Relaxed surfaces of V9S16 (C2/m)

Miller indices refer to the conventional cell with roughly a = 39.9 Å, b = 3.4 Å, c = 8.5 Å, beta = 104.4°. A slab's termination, or an adsorbate's site, needn't be the most stable one. Unless it was free, the lattice is the bulk crystal's, which may come from another functional.

A (20-1) slab with S4V beyond the crystal's formula (36 S and 19 V atoms, net moment 23 μB), relaxed in r2SCAN:
55
Lattice="3.3953 0 0 1.6977 19.5857 0 0 0 35.5206" pbc="T T F"
S 3.395 5.041 9.179
S 1.698 2.242 9.681
S 1.698 19.041 10.29
V 1.698 6.044 10.525
V 3.395 3.295 10.894
S 3.395 7.516 10.902
S 3.395 16.245 11.017
V 1.698 0.668 11.465
V 1.698 17.652 12.118
S 1.698 4.65 12.156
S 1.698 13.407 12.264
S 3.395 1.917 12.675
V 3.395 14.989 12.831
S 3.395 10.504 13.131
S 3.395 18.816 13.29
S 1.698 16.153 13.974
V 1.698 11.754 14.071
S 1.698 7.918 14.4
S 3.395 13.429 14.993
V 3.395 9.271 15.29
S 3.395 5.362 15.653
S 1.698 10.812 16.145
V 1.698 6.798 16.505
V 1.698 13.293 16.773
S 1.698 2.847 16.922
S 1.698 15.523 17.209
S 3.395 8.285 17.353
V 3.395 4.317 17.76
S 3.395 0.35 18.168
S 3.395 12.698 18.312
S 1.698 5.788 18.598
V 3.395 14.927 18.747
V 1.698 1.837 19.016
S 3.395 17.408 19.376
S 3.395 3.273 19.868
V 1.698 18.95 20.231
S 1.698 14.791 20.528
S 1.698 0.716 21.12
V 3.395 16.466 21.449
S 3.395 12.068 21.547
S 1.698 9.404 22.231
S 1.698 17.717 22.389
V 1.698 13.231 22.69
S 3.395 6.718 22.845
S 3.395 14.814 23.257
S 1.698 3.985 23.365
V 3.395 10.569 23.402
V 1.698 7.967 24.055
S 1.698 11.975 24.504
S 3.395 1.118 24.618
V 3.395 5.34 24.626
V 1.698 2.59 24.996
S 3.395 9.18 25.231
S 1.698 6.393 25.84
S 3.395 3.593 26.341

A (20-1) slab with S16V8 beyond the crystal's formula (32 S and 17 V atoms, net moment 21 μB), relaxed in r2SCAN:
49
Lattice="3.3953 0 0 1.6977 19.5857 0 0 0 33.0695" pbc="T T F"
S 1.698 0.014 7.36
V 3.395 1.294 8.449
S 1.698 2.812 8.488
S 1.698 16.989 8.459
V 3.395 18.296 9.416
S 3.395 14.418 9.602
S 3.395 0.291 10.352
V 1.698 15.884 10.537
S 1.698 11.834 11.038
S 3.395 17.304 11.464
V 3.395 13.427 11.594
S 3.395 9.015 11.948
S 1.698 14.73 12.597
V 1.698 10.271 12.879
S 1.698 6.472 13.215
S 3.395 11.972 13.768
V 3.395 7.819 14.114
S 3.395 3.933 14.441
S 1.698 9.362 14.967
V 1.698 5.356 15.311
V 1.698 11.845 15.56
S 1.698 1.422 15.676
S 1.698 14.08 15.961
S 3.395 6.835 16.174
V 3.395 2.878 16.535
S 1.698 18.507 16.895
S 3.395 11.262 17.109
S 1.698 4.334 17.394
V 3.395 13.497 17.509
V 1.698 0.4 17.758
S 3.395 15.98 18.103
S 3.395 1.823 18.628
V 1.698 17.523 18.955
S 1.698 13.37 19.302
S 3.395 18.87 19.855
V 3.395 15.071 20.19
S 3.395 10.613 20.473
S 1.698 16.327 21.122
V 1.698 11.915 21.476
S 1.698 8.038 21.605
S 3.395 13.508 22.031
V 3.395 9.458 22.533
S 3.395 5.466 22.718
S 1.698 10.924 23.467
V 1.698 7.046 23.653
S 1.698 2.944 24.582
V 3.395 4.462 24.621
S 3.395 8.354 24.61
S 1.698 5.743 25.71

A (20-1) slab with S18V5 beyond the crystal's formula (66 S and 32 V atoms, net moment 40 μB), relaxed in r2SCAN:
98
Lattice="6.7907 0 0 1.6977 19.5857 0 0 0 35.5206" pbc="T T F"
S 1.697 1.574 8.813
S 5.075 2.017 9.017
V 6.931 2.586 9.811
S 0.613 4.77 9.834
S 5.145 18.657 9.817
S 1.69 18.64 9.92
S 2.697 4.586 10.03
V 1.846 0.338 10.901
V 5.051 0.372 10.91
S 3.424 16.017 10.891
S 6.782 15.984 10.902
S 6.86 1.8 11.822
S 3.201 3.881 11.834
V 1.703 17.478 11.878
V 5.128 17.46 11.876
S 3.367 1.785 12.04
S 5.09 13.302 12.245
S 1.704 13.382 12.316
V 6.692 14.922 12.832
V 3.509 14.953 12.825
S 3.411 18.772 12.886
S 6.803 18.837 12.891
S 3.393 10.488 13.162
S 6.778 10.474 13.15
S 1.7 16.136 13.829
S 5.11 16.238 13.921
V 1.674 11.736 14.039
V 5.095 11.728 14.13
S 1.688 7.901 14.42
S 5.092 7.926 14.422
S 3.429 13.44 14.99
S 6.762 13.426 15.029
V 3.374 9.252 15.328
V 6.795 9.268 15.312
S 6.782 5.349 15.647
S 3.401 5.391 15.677
S 1.702 10.826 16.138
S 5.079 10.792 16.194
V 1.647 6.797 16.532
V 5.134 6.802 16.509
V 1.767 13.275 16.755
V 5.034 13.304 16.808
S 5.091 2.837 16.896
S 1.705 2.879 16.927
S 1.708 15.531 17.148
S 5.079 15.52 17.234
S 3.384 8.263 17.37
S 6.792 8.295 17.392
V 3.447 4.309 17.745
V 6.739 4.325 17.776
S 3.394 0.339 18.128
S 6.802 0.372 18.15
S 6.804 12.701 18.287
S 3.385 12.689 18.372
S 1.69 5.756 18.594
S 5.095 5.797 18.624
V 6.85 14.916 18.712
V 3.326 14.946 18.765
V 1.749 1.837 18.989
V 5.052 1.833 19.011
S 6.805 17.428 19.327
S 3.391 17.394 19.382
S 6.785 3.244 19.844
S 3.404 3.286 19.873
V 1.719 18.969 20.193
V 5.089 18.952 20.208
S 1.664 14.78 20.531
S 5.122 14.794 20.492
S 1.707 0.734 21.101
S 5.094 0.709 21.098
V 6.788 16.492 21.39
V 3.419 16.484 21.482
S 6.774 11.983 21.6
S 3.393 12.085 21.692
S 1.7 17.733 22.359
S 5.106 17.747 22.37
S 1.682 9.448 22.634
S 5.081 9.383 22.63
V 1.584 13.268 22.696
V 5.192 13.298 22.689
S 3.389 14.838 23.205
S 6.794 14.918 23.275
S 6.819 6.85 23.48
V 3.39 10.742 23.642
V 6.756 10.761 23.644
S 6.985 4.753 23.686
S 3.326 6.834 23.698
V 1.549 8.297 24.62
V 5.135 8.262 24.61
S 1.669 12.203 24.629
S 5.102 12.236 24.619
S 0.698 4.049 25.491
S 3.403 9.58 25.6
S 2.782 3.865 25.687
V 3.255 6.049 25.71
S 6.738 9.564 25.703
S 5.111 6.617 26.503
S 1.698 7.061 26.707

A (20-1) slab with S12V6 beyond the crystal's formula (28 S and 15 V atoms, net moment 19 μB), relaxed in r2SCAN:
43
Lattice="3.3953 0 0 1.6977 19.5857 0 0 0 30.6265" pbc="T T F"
S 1.698 15.463 7.145
V 3.395 16.792 8.178
S 1.698 18.311 8.157
S 3.395 12.896 8.332
V 1.698 14.279 9.251
S 1.698 10.363 9.803
S 3.395 15.857 10.128
V 3.395 11.943 10.393
S 3.395 7.564 10.73
S 1.698 13.307 11.353
V 1.698 8.823 11.653
S 1.698 5.031 12.001
S 3.395 10.532 12.539
V 3.395 6.377 12.901
S 3.395 2.497 13.223
S 1.698 7.924 13.747
V 1.698 3.917 14.097
V 1.698 10.407 14.34
S 3.395 19.571 14.45
S 1.698 12.641 14.74
S 3.395 5.397 14.961
V 3.395 1.439 15.313
S 1.698 17.067 15.665
S 3.395 9.823 15.886
S 1.698 2.893 16.177
V 3.395 12.057 16.286
V 3.395 18.547 16.529
S 3.395 14.54 16.88
S 3.395 0.381 17.403
V 1.698 16.087 17.725
S 1.698 11.932 18.087
S 3.395 17.433 18.626
V 3.395 13.641 18.973
S 3.395 9.157 19.273
S 1.698 14.9 19.897
V 1.698 10.521 20.234
S 1.698 6.607 20.499
S 3.395 12.101 20.823
V 3.395 8.185 21.375
S 1.698 9.567 22.295
V 1.698 5.672 22.448
S 3.395 4.153 22.47
S 3.395 7.001 23.482

A (20-1) slab with S20V7 beyond the crystal's formula (68 S and 34 V atoms, net moment 38 μB), relaxed in r2SCAN:
102
Lattice="6.7907 0 0 1.6977 19.5857 0 0 0 35.5206" pbc="T T F"
S 3.893 5.025 9.012
S 5.871 5.178 9.117
S 1.693 2.221 9.465
S 5.131 2.271 9.741
S 1.726 19.058 10.235
S 5.153 19.061 10.306
V 3.095 3.374 10.557
V 6.43 3.766 11.015
S 3.391 16.285 11.049
S 6.835 16.27 11.003
V 1.7 0.556 11.444
V 5.36 0.79 11.51
S 1.595 4.797 11.506
V 1.656 17.661 12.141
V 5.191 17.654 12.096
S 5.01 4.721 12.167
S 1.694 13.438 12.217
S 5.093 13.507 12.292
S 3.395 1.979 12.378
S 6.884 2.007 12.605
V 3.292 15.016 12.837
V 6.89 15.07 12.899
S 3.389 10.55 13.07
S 6.794 10.554 13.107
S 3.433 18.863 13.265
S 6.802 18.885 13.3
S 5.089 16.172 13.941
V 5.09 11.809 13.989
S 1.724 16.254 14.049
V 1.7 11.8 14.066
S 1.696 7.947 14.327
S 5.092 7.935 14.323
S 3.372 13.467 15.005
S 6.819 13.475 14.968
V 3.402 9.389 15.192
V 6.781 9.267 15.283
S 3.393 5.344 15.615
S 6.791 5.44 15.786
S 1.689 10.825 16.12
S 5.101 10.854 16.076
V 1.825 6.924 16.382
V 4.964 6.922 16.385
V 5.125 13.307 16.746
V 1.672 13.317 16.776
S 1.721 2.848 16.967
S 5.071 2.85 16.966
S 5.099 15.538 17.206
S 6.785 8.287 17.309
S 3.398 8.366 17.341
S 1.687 15.529 17.255
V 6.792 4.04 17.694
V 3.394 4.595 17.827
S 3.401 0.347 18.211
S 6.788 0.269 18.18
S 3.406 12.692 18.266
S 6.784 12.683 18.314
S 1.674 5.787 18.553
S 5.115 5.785 18.555
V 3.421 14.903 18.744
V 6.759 14.913 18.775
V 1.571 1.711 19.138
V 5.222 1.713 19.135
S 3.404 17.395 19.401
S 6.783 17.366 19.444
S 3.395 3.195 19.735
S 6.793 3.291 19.906
V 5.103 18.953 20.238
V 1.691 18.831 20.329
S 1.721 14.753 20.515
S 5.065 14.746 20.553
S 1.7 0.687 21.194
S 5.094 0.7 21.198
S 3.369 11.966 21.471
V 3.393 16.42 21.455
V 6.793 16.411 21.531
S 6.794 12.048 21.579
S 5.082 9.335 22.221
S 1.66 9.358 22.255
S 5.09 17.666 22.414
S 1.704 17.671 22.451
V 4.994 13.151 22.622
V 1.801 13.204 22.683
S 3.302 6.628 22.916
S 6.791 6.656 23.142
S 6.791 14.714 23.228
S 3.399 14.783 23.304
S 5.176 3.913 23.354
V 3.437 10.559 23.38
V 6.693 10.567 23.424
S 1.801 3.838 24.014
V 4.826 7.845 24.011
V 1.695 8.078 24.077
V 3.756 4.868 24.505
S 1.702 11.936 24.471
S 5.049 11.95 24.517
V 7.091 5.261 24.964
S 6.73 9.159 25.214
S 3.367 9.162 25.285
S 5.055 6.364 25.779
S 1.703 6.414 26.056
S 4.315 3.457 26.404
S 6.293 3.61 26.509

A (20-1) slab with S14V3 beyond the crystal's formula (62 S and 30 V atoms, net moment 34.5 μB), relaxed in r2SCAN:
92
Lattice="6.7907 0 0 1.6977 19.5857 0 0 0 35.5206" pbc="T T F"
S 3.336 1.416 7.361
S 5.073 1.198 8.343
S 1.703 1.586 8.492
S 1.697 18.287 9.53
S 5.082 18.41 9.638
V 1.408 0.067 10.428
V 4.799 0.412 10.569
S 3.422 15.825 10.798
S 6.816 15.792 10.756
S 6.778 1.647 11.015
S 3.356 1.761 11.216
V 1.62 17.204 11.725
V 5.298 17.31 11.747
S 1.697 13.228 12.231
S 5.096 13.297 12.273
S 3.395 18.688 12.448
S 6.828 18.777 12.586
V 3.32 14.847 12.747
V 6.885 14.852 12.854
S 3.396 10.456 13.169
S 6.795 10.461 13.186
S 5.083 16.148 13.748
S 1.726 16.214 13.824
V 1.699 11.713 14.132
V 5.092 11.729 14.07
S 5.106 7.909 14.417
S 1.712 7.927 14.458
S 3.379 13.417 15.003
S 6.812 13.427 14.984
V 3.432 9.293 15.306
V 6.802 9.255 15.369
S 3.408 5.355 15.648
S 6.797 5.414 15.684
S 1.707 10.791 16.21
S 5.107 10.82 16.175
V 5.025 6.854 16.498
V 1.842 6.794 16.55
V 1.689 13.289 16.794
V 5.104 13.284 16.773
S 5.083 2.844 16.866
S 1.686 2.905 16.948
S 1.692 15.518 17.196
S 5.096 15.522 17.177
S 6.802 8.243 17.383
S 3.422 8.303 17.428
V 6.668 4.364 17.695
V 3.518 4.271 17.826
S 6.764 0.332 18.092
S 3.384 0.392 18.138
S 3.401 12.703 18.325
S 6.788 12.698 18.343
S 1.709 5.73 18.572
S 5.103 5.791 18.654
V 3.404 14.931 18.727
V 6.78 14.936 18.748
V 1.553 1.841 18.97
V 5.161 1.781 19.022
S 3.386 17.429 19.311
S 6.777 17.4 19.345
S 3.389 3.22 19.837
S 6.778 3.28 19.873
V 1.661 18.927 20.214
V 5.081 18.965 20.152
S 1.714 14.804 20.518
S 5.072 14.793 20.537
S 1.684 0.707 21.062
S 5.08 0.725 21.104
V 3.394 16.507 21.388
V 6.792 16.491 21.451
S 3.367 12.006 21.697
S 6.801 12.073 21.773
S 5.088 17.76 22.335
S 1.697 17.765 22.352
V 4.999 13.369 22.667
V 1.773 13.373 22.774
S 5.055 9.443 22.934
S 1.698 9.532 23.072
S 6.788 14.924 23.248
S 3.396 14.992 23.29
V 6.586 10.91 23.774
V 3.473 11.016 23.795
S 6.83 6.874 24.305
S 3.408 6.988 24.506
S 1.671 12.395 24.722
S 5.067 12.428 24.765
V 5.387 8.223 24.952
V 1.988 8.568 25.093
S 6.801 9.811 25.882
S 3.396 9.933 25.99
S 1.692 7.049 27.029
S 5.113 7.436 27.177
S 6.85 7.218 28.16

A (20-1) slab with S4V beyond the crystal's formula (52 S and 28 V atoms, net moment 36 μB), relaxed in r2SCAN:
80
Lattice="3.3953 0 0 0 39.1715 0 0 0 30.6265" pbc="T T F"
S 0 35.109 7.254
S 0 12.907 8.237
V 1.698 36.431 8.296
S 0 37.95 8.286
S 1.698 32.534 8.424
V 1.698 14.261 9.274
S 0 15.776 9.256
V 0 33.911 9.352
S 1.698 10.315 9.714
S 0 29.991 9.88
S 1.698 35.483 10.24
V 0 11.847 10.313
V 1.698 31.568 10.478
S 0 7.52 10.669
S 1.698 27.188 10.789
S 1.698 13.314 11.259
S 0 32.925 11.447
V 1.698 8.782 11.589
V 0 28.44 11.722
S 1.698 4.997 11.964
S 0 24.648 12.039
S 0 10.506 12.463
S 1.698 30.141 12.616
V 0 6.35 12.852
V 1.698 25.986 12.951
S 0 2.474 13.211
S 1.698 22.104 13.234
S 1.698 7.904 13.686
S 0 27.527 13.81
V 1.698 3.903 14.071
V 0 23.515 14.124
V 1.698 10.394 14.265
S 0 19.58 14.435
V 0 30.005 14.417
S 1.698 39.148 14.465
S 1.698 12.63 14.661
S 0 32.24 14.818
S 0 5.391 14.921
S 1.698 24.986 15.002
V 0 1.439 15.313
V 1.698 21.025 15.313
S 1.698 17.064 15.625
S 0 36.659 15.706
S 0 9.81 15.808
S 1.698 29.42 15.966
S 1.698 2.902 16.161
V 0 12.045 16.209
S 0 22.469 16.192
V 1.698 31.655 16.361
V 0 18.535 16.503
V 1.698 38.147 16.556
S 0 14.523 16.816
S 1.698 34.145 16.94
S 0 0.404 17.415
S 1.698 19.945 17.392
V 1.698 16.064 17.675
V 0 35.699 17.775
S 1.698 11.908 18.01
S 0 31.543 18.163
S 0 17.401 18.588
S 1.698 37.053 18.663
V 0 13.61 18.904
V 1.698 33.268 19.038
S 0 9.125 19.179
S 1.698 28.736 19.368
S 1.698 14.862 19.838
S 0 34.529 19.957
V 1.698 10.482 20.148
V 0 30.203 20.314
S 1.698 6.567 20.387
S 0 12.058 20.746
S 1.698 31.734 20.912
V 0 8.139 21.274
S 0 26.274 21.37
V 1.698 27.788 21.353
S 1.698 9.515 22.203
S 0 4.1 22.341
V 1.698 5.618 22.33
S 0 29.143 22.389
S 0 6.94 23.373

A (20-1) slab with S14V3 beyond the crystal's formula (62 S and 30 V atoms, net moment 38 μB), relaxed in r2SCAN:
92
Lattice="6.7907 0 0 1.6977 19.5857 0 0 0 33.0695" pbc="T T F"
S 1.176 0.013 7.252
S 5.954 0.45 7.523
S 2.557 1.358 8.07
S 1.734 16.93 8.447
S 5.132 17.161 8.507
V 7.028 18.515 9.281
V 3.204 18.281 9.549
S 6.823 14.396 9.581
S 3.391 14.451 9.615
S 3.32 0.424 9.768
S 0.1 0.162 10.444
V 5.203 15.92 10.468
V 1.604 15.866 10.561
S 1.695 11.8 11.017
S 5.084 11.877 11.069
S 6.775 17.397 11.404
V 3.283 13.414 11.549
S 3.438 17.223 11.484
V 6.877 13.443 11.62
S 3.384 9.013 11.95
S 6.792 9.019 11.958
S 5.097 14.691 12.513
S 1.699 14.771 12.637
V 5.081 10.275 12.839
V 1.699 10.272 12.926
S 1.695 6.483 13.217
S 5.085 6.463 13.22
S 3.374 11.977 13.786
S 6.813 11.98 13.76
V 3.398 7.828 14.108
V 6.772 7.809 14.128
S 3.386 3.922 14.432
S 6.796 3.954 14.456
S 5.094 9.379 14.942
S 1.688 9.35 14.996
V 1.732 5.368 15.302
V 5.046 5.354 15.33
V 1.68 11.85 15.574
V 5.119 11.843 15.55
S 1.697 1.405 15.657
S 5.098 1.447 15.69
S 5.1 14.085 15.939
S 1.688 14.078 15.976
S 6.781 6.822 16.171
S 3.396 6.85 16.188
V 6.848 2.877 16.519
V 3.338 2.879 16.55
S 1.697 18.492 16.881
S 5.102 18.52 16.898
S 3.405 11.264 17.093
S 6.784 11.257 17.13
S 5.088 4.309 17.38
S 1.698 4.351 17.413
V 3.413 13.492 17.496
V 6.765 13.5 17.519
V 5.14 0.403 17.74
V 1.663 0.389 17.767
S 3.405 15.992 18.074
S 6.789 15.963 18.127
S 3.39 1.802 18.613
S 6.8 1.834 18.637
V 5.112 17.533 18.941
V 1.695 17.514 18.961
S 1.719 13.366 19.284
S 5.071 13.363 19.31
S 6.798 18.88 19.849
S 3.398 18.859 19.852
V 3.394 15.071 20.144
V 6.803 15.067 20.231
S 3.394 10.571 20.432
S 6.786 10.652 20.557
S 1.709 16.329 21.12
S 5.092 16.323 21.111
V 5.006 11.899 21.449
V 1.81 11.928 21.52
S 1.655 8.119 21.586
S 5.108 7.945 21.666
S 6.799 13.465 22
S 3.398 13.542 22.053
V 3.489 9.476 22.508
S 3.296 5.594 22.626
V 6.68 9.423 22.601
S 6.866 5.333 23.301
V 1.889 7.062 23.52
S 1.702 10.891 23.455
S 5.06 10.946 23.489
V 4.855 6.828 23.788
S 6.751 8.181 24.562
S 3.359 8.413 24.622
S 0.838 4.399 25
S 4.232 5.306 25.547
S 2.219 5.743 25.818

A (20-1) slab with S14V7 beyond the crystal's formula (30 S and 16 V atoms, net moment 20 μB), relaxed in r2SCAN:
46
Lattice="3.3953 0 0 1.6977 19.5857 0 0 0 29.5808" pbc="T T F"
S 3.395 11.075 7.903
S 1.698 5.451 8.19
S 1.698 8.335 8.979
V 3.395 6.754 9.154
S 3.395 2.947 9.41
V 1.698 10.779 9.368
S 1.698 13.021 10.151
V 1.698 4.261 10.354
S 1.698 0.438 10.527
S 3.395 10.172 11.067
S 3.395 5.891 11.158
V 3.395 1.805 11.498
S 1.698 17.458 11.521
V 3.395 12.31 11.589
S 1.698 3.283 12.4
S 3.395 14.805 12.433
V 3.395 18.85 12.529
S 1.698 12.06 13.428
S 3.395 0.629 13.504
V 1.698 16.261 13.463
S 3.395 9.055 14.123
V 3.395 13.694 14.39
S 3.395 17.523 14.491
S 1.698 6.38 15.09
V 1.698 10.209 15.191
S 1.698 14.849 15.457
S 3.395 3.689 16.076
V 3.395 7.642 16.118
S 3.395 11.843 16.153
V 1.698 5.053 17.052
S 1.698 9.098 17.148
S 1.698 1.034 17.181
V 1.698 11.593 17.991
V 3.395 2.512 18.083
S 3.395 6.445 18.06
S 1.698 18.012 18.423
S 1.698 13.731 18.514
S 1.698 3.88 19.053
V 1.698 0.056 19.227
S 3.395 10.882 19.43
S 3.395 1.37 20.171
V 3.395 13.124 20.212
V 1.698 17.149 20.427
S 3.395 15.568 20.601
S 3.395 18.452 21.391
S 1.698 12.828 21.678

A (20-1) slab with S12V3 beyond the crystal's formula (60 S and 30 V atoms, net moment 34 μB), relaxed in r2SCAN:
90
Lattice="6.7907 0 0 1.6977 19.5857 0 0 0 33.0695" pbc="T T F"
S 4.068 19.465 7.246
S 4.349 0.035 7.28
S 5.108 16.913 8.502
S 1.649 17.084 8.472
V 3.535 18.32 9.277
V 6.762 18.728 9.417
S 6.762 0.401 9.646
S 3.397 14.416 9.592
S 6.764 14.475 9.618
S 3.33 0.2 10.27
V 1.848 15.943 10.525
V 4.939 15.917 10.581
S 5.078 11.85 11.023
S 1.668 11.913 11.093
S 6.799 17.305 11.294
V 6.681 13.496 11.545
S 3.373 17.37 11.478
V 3.474 13.466 11.667
S 3.4 9.014 11.911
S 6.781 9.045 11.905
S 1.653 14.747 12.547
S 5.102 14.802 12.66
V 1.737 10.275 12.803
V 5.067 10.289 12.872
S 5.062 6.462 13.122
S 1.684 6.471 13.178
S 3.406 11.974 13.8
S 6.763 11.988 13.765
V 6.744 7.84 14.005
V 3.369 7.782 14.116
S 6.766 3.885 14.347
S 3.382 3.945 14.385
S 1.67 9.347 14.893
S 5.088 9.33 14.949
V 5.156 5.401 15.196
V 1.52 5.302 15.255
V 1.577 11.785 15.533
S 5.106 1.366 15.574
V 5.204 11.771 15.569
S 1.709 1.426 15.655
S 1.692 14.028 15.959
S 5.099 14.016 15.975
S 3.371 6.765 16.108
S 6.764 6.828 16.135
V 3.531 2.905 16.39
V 6.671 2.764 16.546
S 5.122 18.438 16.812
S 1.708 18.497 16.86
S 3.381 11.194 17.056
S 6.797 11.199 17.186
S 1.684 4.253 17.273
S 5.084 4.313 17.354
V 3.391 13.383 17.481
V 6.798 13.467 17.521
V 5.029 0.288 17.74
V 1.857 0.375 17.679
S 3.405 15.962 18.048
S 6.802 15.925 18.096
S 3.41 1.809 18.575
S 6.8 1.753 18.555
V 1.707 17.498 18.879
V 5.133 17.461 18.946
S 1.728 13.334 19.297
S 5.065 13.344 19.272
S 3.409 18.83 19.776
S 6.804 18.859 19.83
V 3.396 15.055 20.125
V 6.789 15.042 20.219
S 3.433 10.573 20.486
S 6.776 10.629 20.604
S 1.703 16.313 21.074
S 5.092 16.32 21.093
V 1.804 11.917 21.465
V 5.008 11.92 21.574
S 1.705 8.025 21.715
S 5.132 8.095 21.895
S 6.787 13.483 22.005
S 3.402 13.558 22.053
V 3.272 9.494 22.582
V 6.97 9.468 22.646
S 3.361 5.632 22.964
S 5.094 10.958 23.513
S 6.792 5.443 23.592
S 1.731 11.01 23.552
V 5.095 6.705 23.797
V 1.869 7.116 23.932
S 6.772 8.365 24.716
S 3.442 8.535 24.681
S 4.38 5.848 25.95
S 2.401 6.004 25.982

A (20-1) slab with S16V8 beyond the crystal's formula (48 S and 26 V atoms, net moment 34 μB), relaxed in r2SCAN:
74
Lattice="3.3953 0 0 0 39.1715 0 0 0 30.6265" pbc="T T F"
S 0 34.998 7.084
S 0 37.863 8.048
V 1.698 36.345 8.095
S 1.698 32.453 8.315
V 0 33.85 9.211
S 1.698 10.271 9.52
S 0 29.947 9.825
S 1.698 35.442 10.06
V 1.698 31.533 10.392
V 0 11.611 10.578
S 1.698 13.128 10.617
S 0 7.535 10.666
S 1.698 27.174 10.789
S 0 32.913 11.329
V 1.698 8.888 11.444
V 0 28.44 11.705
S 1.698 5.004 11.966
S 0 24.661 12.057
S 0 10.513 12.545
S 1.698 30.153 12.563
V 0 6.335 12.864
V 1.698 26.003 12.966
S 0 2.479 13.212
S 1.698 22.119 13.243
S 1.698 7.922 13.6
S 0 27.555 13.81
V 1.698 3.89 14.086
V 0 23.527 14.14
V 1.698 10.292 14.395
S 0 19.584 14.427
V 0 30.048 14.37
S 1.698 39.147 14.459
S 1.698 12.553 14.696
S 0 32.313 14.713
S 0 5.405 14.924
S 1.698 24.999 15.016
V 0 1.439 15.313
V 1.698 21.025 15.313
S 1.698 17.051 15.61
S 0 36.644 15.703
S 0 9.736 15.913
S 1.698 29.497 15.931
S 1.698 2.903 16.168
S 0 22.465 16.2
V 1.698 31.758 16.231
V 0 12.001 16.256
V 0 18.522 16.487
V 1.698 38.16 16.54
S 0 14.494 16.817
S 1.698 34.128 17.026
S 0 0.399 17.415
S 1.698 19.93 17.384
V 1.698 16.047 17.661
V 0 35.715 17.763
S 1.698 11.896 18.064
S 0 31.537 18.082
S 0 17.389 18.57
S 1.698 37.045 18.66
V 0 13.61 18.921
V 1.698 33.162 19.182
S 0 9.136 19.298
S 1.698 14.876 19.838
S 1.698 28.922 20.01
V 0 30.439 20.048
S 0 34.515 19.961
V 1.698 10.516 20.235
S 1.698 6.607 20.566
S 0 12.103 20.802
S 1.698 31.779 21.107
V 0 8.2 21.415
S 1.698 9.597 22.311
V 1.698 5.705 22.532
S 0 4.187 22.579
S 0 7.052 23.542

A (20-1) slab with S16V7 beyond the crystal's formula (64 S and 34 V atoms, net moment 42 μB), relaxed in r2SCAN:
98
Lattice="3.3953 0 0 0 39.1715 0 0 0 34.1025" pbc="T T F"
S 0 30.398 7.603
S 1.698 27.808 8.921
V 0 29.364 9.336
S 0 10.704 9.691
S 0 25.136 9.977
S 1.698 5.095 10.263
S 1.698 30.67 10.548
S 1.698 8.018 10.891
S 1.698 22.502 10.992
V 1.698 26.356 11.036
V 0 6.45 11.153
V 1.698 10.476 11.169
S 0 2.668 11.625
S 0 27.922 11.632
S 1.698 12.749 11.848
S 0 19.897 12.01
V 0 23.809 11.998
V 0 30.185 12.339
V 1.698 4.033 12.493
S 1.698 0.231 12.882
S 0 9.943 12.894
S 0 32.463 12.851
S 1.698 17.28 13.019
V 1.698 21.273 12.996
S 1.698 25.274 12.984
S 0 5.705 13.203
V 0 12.103 13.318
V 0 1.651 13.775
S 1.698 29.617 13.9
S 0 14.635 14.033
V 0 18.697 13.987
S 0 22.658 13.984
S 0 36.9 14.014
V 1.698 31.825 14.33
S 1.698 3.175 14.593
V 1.698 38.344 14.943
V 1.698 16.129 14.996
S 1.698 20.037 14.983
S 1.698 34.305 15.064
S 1.698 11.941 15.166
S 0 0.587 15.844
S 0 8.983 16.019
V 0 13.617 16.045
S 0 17.413 15.985
V 0 35.813 16.02
S 0 31.622 16.188
V 1.698 10.195 17.026
S 1.698 28.674 17.044
S 1.698 37.124 16.977
S 1.698 6.364 17.125
S 1.698 14.815 17.058
V 1.698 33.294 17.076
S 0 11.867 17.915
V 0 7.676 18.083
S 0 26.076 18.118
V 0 29.872 18.057
S 0 34.505 18.084
S 0 3.731 18.258
S 1.698 31.548 18.937
S 1.698 9.184 19.039
S 1.698 23.452 19.119
V 1.698 27.36 19.107
V 1.698 5.145 19.159
S 1.698 1.142 19.51
V 1.698 11.664 19.772
S 0 6.589 20.088
S 0 20.831 20.118
V 0 24.792 20.115
S 0 28.854 20.07
S 1.698 13.871 20.202
V 0 2.667 20.327
V 0 31.386 20.785
S 0 37.783 20.899
S 1.698 18.215 21.118
V 1.698 22.216 21.106
S 1.698 26.209 21.084
S 1.698 4.087 21.221
S 0 33.545 21.208
S 0 11.026 21.251
V 1.698 0.284 21.609
V 0 13.304 21.764
V 0 19.679 22.104
S 0 23.592 22.092
S 1.698 30.74 22.255
S 0 1.649 22.477
S 0 15.567 22.47
V 1.698 33.013 22.933
V 0 37.039 22.949
V 1.698 17.133 23.067
S 1.698 20.987 23.11
S 1.698 35.471 23.212
S 1.698 12.819 23.555
S 1.698 38.394 23.839
S 0 18.352 24.125
S 0 32.785 24.411
V 0 14.125 24.767
S 1.698 15.681 25.182
S 0 13.091 26.5
